Relaxed structures: AuIn2 with Ga on 2 of 14 In sites

The cell and atoms relaxed within their starting symmetry. The learned potential PET-MAD chose the sites of any additives.

The crystal (Au7Ga2In12), relaxed in r2SCAN:
{"group": "P-1", "cell": {"a": 7.966, "b": 7.97, "c": 7.976, "alpha": 99.5, "beta": 99.67, "gamma": 99.63}, "sites": [["Au", "1g", 0, 0.5, 0.5], ["Au", "2i", 0.1549, 0.0744, 0.7864], ["Au", "2i", 0.2942, 0.6499, 0.0805], ["Au", "2i", 0.4328, 0.1981, 0.3697], ["Ga", "2i", 0.4647, 0.1072, 0.6792], ["In", "2i", 0.039, 0.3952, 0.825], ["In", "2i", 0.1069, 0.1762, 0.4645], ["In", "2i", 0.177, 0.9639, 0.1106], ["In", "2i", 0.2533, 0.7523, 0.7506], ["In", "2i", 0.3245, 0.5321, 0.3943], ["In", "2i", 0.3952, 0.3205, 0.0437]]}
